Computed properties of Pb2SbBr (R-3m)

Pb2SbBr was built from Sr2SbBr (R-3m; itself a constructed crystal) by replacing Sr by Pb.

VASP relaxed the cell in r2SCAN, with PBE PAW potentials (Br, Sb, Pb_d), a 520 eV cutoff, Gaussian smearing of 0.02 eV. A copy was also relaxed with PBEsol (VASP), the machine-learned potential PET-OMAD-S and mBEEF (VASP).

Computing times, on virtual CPUs of a shared Intel Xeon server
Method | k-points | One run
r2SCAN (VASP) | 7×7×7 | 2.7 min on 1 CPU
PBEsol (VASP) | 7×7×7 | 68 s on 1 CPU
mBEEF (VASP) | 7×7×7 | 2.4 min on 1 CPU
PBE0 (VASP) | 4×4×4 | 6.1 min on 4 CPUs
HSE06 (VASP) | 4×4×4 | 5 min on 4 CPUs
PET-OMAD-S | n/a | under 1 s on 1 CPU
One run is the wall time to compute the 4-atom cell from scratch, at fixed geometry with those k-points, plus any analysis of its bands, orbitals and charges, which differs between methods.

Spin-orbit coupling is left out of the properties listed below, though the crystal holds Pb and Sb. The formation energy's elemental references include the Br2 molecule. mBEEF is a meta-GGA that was fitted to molecules, solids and adsorption together. mBEEF typically makes a semiconductor's gap 0.5 eV too narrow. A review of the runs doubts the band gap from PBE0 (VASP), as the run may have ended in a false, metastable or unconverged electronic or spin state.

data_Pb2SbBr
_symmetry_space_group_name_H-M 'R-3m'
_symmetry_Int_Tables_number 166
_cell_length_a 4.582
_cell_length_b 4.582
_cell_length_c 22.354
_cell_angle_alpha 90
_cell_angle_beta 90
_cell_angle_gamma 120
loop_
_atom_site_label
_atom_site_fract_x
_atom_site_fract_y
_atom_site_fract_z
Br1 0 0 0.5
Pb1 0 0 0.2585
Sb1 0 0 0

Property | r2SCAN | PBEsol | PET-OMAD-S | mBEEF
Band gap (eV) | 0.05 | 0.00 | n/a | 0.00
Formation energy (eV/atom) | −0.510 | −0.390 | −0.371 | −0.430
Volume per atom (Å³) | 33.87 | 32.31 | 32.39 | 34.03
Bulk modulus (GPa) | n/a | 37 | 41 | n/a
Shear modulus (GPa) | n/a | 19 | 16 | n/a
Debye temperature from elasticity (K) | n/a | 161 | 149 | n/a
Highest TO phonon at Γ (cm⁻¹) | 116 | 115 | 111 | n/a

The r2SCAN gap is so narrow that the bands may be crossed or inverted.

At 0 K, r2SCAN finds no imaginary vibration at the zone centre.